Relaxed surfaces of SrTa2H6 (Fd-3m)

Miller indices refer to the conventional cell with roughly a = 8.9 Å. A slab's termination, or an adsorbate's site, needn't be the most stable one. Unless it was free, the lattice is the bulk crystal's, which may come from another functional.

A (110) slab (48 H, 8 Sr and 16 Ta atoms), relaxed in r2SCAN with the first 26 atoms held:
72
Lattice="6.3324 0 0 0 8.9553 0 0 0 28.2072" pbc="T T F"
Ta 0 0 12.52
Ta 3.166 0 12.52
H 1.583 1.019 12.52
H 4.749 3.258 12.52
Sr 1.583 3.358 12.52
Sr 4.749 5.597 12.52
H 1.583 5.698 12.52
H 4.749 7.937 12.52
H 3.237 1.119 14.032
H 6.261 1.119 14.032
H 0.071 7.836 14.032
H 3.095 7.836 14.032
Ta 4.749 2.239 14.104
Ta 1.583 6.717 14.104
H 3.237 3.358 14.175
H 6.261 3.358 14.175
H 0.071 5.597 14.175
H 3.095 5.597 14.175
Sr 1.583 1.119 15.687
H 4.749 1.22 15.687
H 1.583 3.459 15.687
Ta 0 4.478 15.687
Ta 3.166 4.478 15.687
H 4.749 5.496 15.687
H 1.583 7.735 15.687
Sr 4.749 7.836 15.687
H 3.592 0.841 7.834
H 5.907 0.841 7.834
H 0.043 3.237 7.849
H 3.123 3.237 7.849
Ta 4.749 2.299 8.219
H 4.749 5.392 8.701
Sr 1.583 1.073 9.244
H 1.583 7.554 9.171
Sr 4.749 7.737 9.296
Ta 3.271 4.334 9.429
Ta 6.228 4.334 9.429
H 4.749 1.103 9.549
H 1.583 3.459 9.856
H 3.261 5.962 10.462
H 6.237 5.962 10.462
H 0.227 8.102 10.816
H 2.939 8.102 10.816
Ta 1.583 6.804 10.914
Ta 4.749 2.162 11.086
H 3.45 3.668 11.09
H 6.049 3.668 11.09
H 0.078 1.347 11.17
H 3.088 1.347 11.17
H 3.244 5.825 17.037
H 6.254 5.825 17.037
Ta 1.583 6.64 17.121
H 0.284 8.146 17.117
H 2.882 8.146 17.117
Ta 4.749 2.326 17.293
H 3.393 3.625 17.391
H 6.105 3.625 17.391
H 0.095 1.484 17.745
H 3.071 1.484 17.745
H 4.749 7.937 18.351
H 1.583 5.58 18.658
Ta 0.105 8.812 18.779
Ta 3.062 8.812 18.779
Sr 1.583 3.26 18.911
H 4.749 3.077 19.037
Sr 4.749 5.551 18.963
H 1.583 0.914 19.506
Ta 1.583 6.777 19.988
H 0.426 5.318 20.373
H 2.74 5.318 20.373
H 3.21 7.715 20.358
H 6.289 7.715 20.358

A (331) slab (60 H, 10 Sr and 20 Ta atoms), relaxed in r2SCAN with the first 33 atoms held:
90
Lattice="6.3324 0 0 3.1662 13.8011 0 0 0 26.2323" pbc="T T F"
H 7.915 13.536 11.295
H 3.095 6.554 11.388
H 6.404 6.554 11.388
Sr 7.915 11.259 11.832
H 4.749 11.357 11.809
H 3.237 4.375 11.901
H 6.261 4.375 11.901
Ta 4.749 3.269 12.089
H 3.237 2.163 12.276
H 6.261 2.163 12.276
Sr 4.749 9.08 12.346
H 7.915 8.982 12.369
H 3.237 13.785 12.79
H 6.261 13.785 12.79
H 4.749 6.803 12.882
Ta 3.166 5.811 13.116
Ta 6.332 5.811 13.116
Ta 4.749 12.712 13.116
H 1.583 4.819 13.35
H 3.237 11.638 13.442
H 6.261 11.638 13.442
Sr 1.583 2.542 13.887
H 4.749 2.64 13.863
H 3.095 9.459 13.956
H 6.404 9.459 13.956
Ta 7.915 8.353 14.143
H 3.095 7.247 14.331
H 6.404 7.247 14.331
H 1.583 0.265 14.423
Sr 4.749 0.363 14.4
H 3.237 5.068 14.845
H 6.261 5.068 14.845
H 7.915 11.887 14.937
H 4.749 1.567 7.689
H 7.915 9.995 7.933
Sr 7.915 12.941 8.249
H 4.749 8.808 8.328
H 3.587 3.877 8.583
H 5.911 3.877 8.583
Ta 3.061 9.662 9.211
Ta 6.438 9.662 9.211
H 3.085 1.665 9.325
H 6.414 1.665 9.325
Ta 4.749 2.527 9.318
Sr 4.749 6.19 9.517
H 1.583 6.366 9.587
H 3.543 13.341 9.59
H 5.956 13.341 9.59
H 2.968 11.357 9.884
H 6.531 11.357 9.884
Sr 1.583 3.916 10.078
H 3.336 8.152 10.239
H 6.163 8.152 10.239
Ta 4.749 11.998 10.15
H 4.749 4.032 10.391
Ta 7.915 7.745 10.898
Ta 3.209 0.785 11.039
Ta 6.289 0.785 11.039
H 1.583 1.739 11.055
Ta 4.749 4.013 15.075
H 4.749 9.852 15.173
Ta 3.141 10.847 15.177
Ta 6.358 10.847 15.177
H 3.425 2.555 15.335
H 6.074 2.555 15.335
H 7.915 7.621 15.875
Ta 4.749 13.368 16.073
H 3.284 0.331 16.366
H 6.215 0.331 16.366
Sr 4.749 7.71 16.404
H 4.749 5.278 16.481
H 1.583 2.975 16.61
H 3.547 12.069 16.652
H 5.951 12.069 16.652
Sr 1.583 5.5 16.918
Ta 7.915 9.167 16.899
H 3.264 9.989 16.899
H 6.234 9.989 16.899
Ta 3.264 2.097 17.074
Ta 6.235 2.097 17.074
H 2.708 7.931 17.739
H 6.79 7.931 17.739
H 4.749 1.17 17.906
Sr 7.915 12.506 17.936
Ta 4.749 4.262 17.963
H 3.625 5.708 18.173
H 5.874 5.708 18.173
H 3.117 3.398 18.488
H 6.382 3.398 18.488
H 7.915 10.135 18.522

A (111) slab (48 H, 8 Sr and 16 Ta atoms), relaxed in r2SCAN with the first 18 atoms held:
72
Lattice="6.3324 0 0 0 10.968 0 0 0 25.7407" pbc="T T F"
H 0.071 1.787 12.166
H 3.095 1.787 12.166
Sr 1.583 4.57 12.224
H 4.749 4.652 12.166
H 3.237 7.271 12.166
H 6.261 7.271 12.166
H 1.583 10.136 12.166
Sr 4.749 10.054 12.224
Ta 1.583 0.914 12.87
Ta 4.749 6.398 12.87
Sr 4.749 2.742 13.517
Sr 1.583 8.226 13.517
H 0.071 0.041 13.575
H 3.095 0.041 13.575
H 1.583 2.66 13.575
H 3.237 5.525 13.575
H 6.261 5.525 13.575
H 4.749 8.144 13.575
H 0.296 2.355 8.341
H 2.87 2.355 8.341
Ta 4.749 2.723 8.3
H 4.749 4.633 8.34
Sr 1.583 4.741 8.314
H 1.583 9.634 8.54
Sr 4.749 9.977 8.517
H 0.387 7.008 8.568
H 2.78 7.008 8.568
H 4.749 7.654 9.139
H 0.318 0.231 9.25
H 2.848 0.231 9.25
H 0.105 5.352 10.061
H 3.061 5.352 10.061
Ta 0.01 1.858 10.211
Ta 3.156 1.858 10.211
H 1.583 2.964 10.175
Ta 4.749 4.494 10.271
Ta 3.378 7.169 10.322
Ta 6.12 7.169 10.322
Ta 1.583 10.314 10.265
H 0.022 9.129 10.358
H 3.144 9.129 10.358
H 4.749 0.862 10.657
H 1.583 6.77 10.869
H 3.468 3.471 11.182
H 6.03 3.471 11.182
H 0.302 3.841 14.559
H 2.864 3.841 14.559
H 4.749 0.542 14.871
H 1.583 6.45 15.084
Ta 0.212 0.143 15.419
Ta 2.954 0.143 15.419
H 3.188 9.151 15.383
H 6.31 9.151 15.383
Ta 1.583 2.818 15.47
Ta 3.176 5.454 15.529
Ta 6.322 5.454 15.529
Ta 4.749 7.966 15.475
H 4.749 4.348 15.566
H 3.271 1.96 15.68
H 6.228 1.96 15.68
H 3.484 7.081 16.491
H 6.014 7.081 16.491
H 1.583 10.626 16.602
H 3.553 0.304 17.173
H 5.946 0.304 17.173
Sr 1.583 8.303 17.224
H 4.749 8.646 17.201
Sr 4.749 2.571 17.427
H 1.583 2.679 17.4
Ta 1.583 4.589 17.441
H 3.462 4.957 17.4
H 6.036 4.957 17.4

A (311) slab (48 H, 8 Sr and 16 Ta atoms), relaxed in r2SCAN with the first 29 atoms held:
72
Lattice="6.3324 0 0 -3.1662 10.5011 0 0 0 25.8934" pbc="T T F"
Sr 4.749 4.296 11.413
H -0.071 9.482 11.382
H 3.237 9.482 11.382
H 1.583 4.253 11.504
Ta 1.583 2.387 11.75
Ta 0 7.637 11.75
Ta 3.166 7.637 11.75
H 1.583 0.52 11.997
Sr 4.749 0.477 12.088
H 0.071 5.792 12.118
H 3.095 5.792 12.118
H -1.583 7.203 12.672
H 0.071 1.974 12.793
H 3.095 1.974 12.793
Ta 1.583 5.251 13.1
H 0.071 8.527 13.407
H 3.095 8.527 13.407
H 4.749 3.298 13.529
H 0.071 4.709 14.082
H 3.095 4.709 14.082
Sr -1.583 10.024 14.113
H 1.583 9.981 14.204
Ta 0 2.864 14.45
Ta 3.166 2.864 14.45
Ta 1.583 8.114 14.45
H 1.583 6.248 14.697
H -0.071 1.019 14.818
H 3.237 1.019 14.818
Sr -1.583 6.205 14.788
H 0.299 3.331 7.913
H 2.867 3.331 7.913
Ta 4.749 3.559 8.011
H -0.15 7.106 8.023
H 3.316 7.106 8.023
H 1.583 1.614 8.087
Sr 1.583 8.99 8.628
H -1.583 8.945 8.685
H 4.749 5.225 9.05
Sr 1.583 5.177 9.122
H 0.152 0.041 9.176
H 3.014 0.041 9.176
Ta 0.075 1.941 9.196
Ta 3.091 1.941 9.196
Ta -1.583 7.212 9.33
H 4.749 1.181 9.801
H -0.044 6.611 10.153
H 3.21 6.611 10.153
Ta -1.583 9.888 10.368
H -0.036 2.705 10.822
H 3.203 2.705 10.822
H 1.583 8.176 10.871
H 1.583 2.309 15.337
H -0.128 7.949 15.277
H 3.294 7.949 15.277
Ta 4.749 0.517 15.846
H -0.05 3.883 16.042
H 3.216 3.883 16.042
H 3.171 0.006 16.792
H 6.328 0.006 16.792
Ta 4.749 3.206 16.84
Ta 0.21 8.652 16.9
Ta 2.956 8.652 16.9
H 4.749 5.012 17.159
Sr 1.583 5.353 17.177
H -0.245 6.915 17.326
H 3.411 6.915 17.326
H 4.749 1.463 17.533
Sr 1.583 1.476 17.637
H -1.583 9.186 17.871
H -0.147 3.318 18.151
H 3.313 3.318 18.151
H 1.583 8.294 18.221
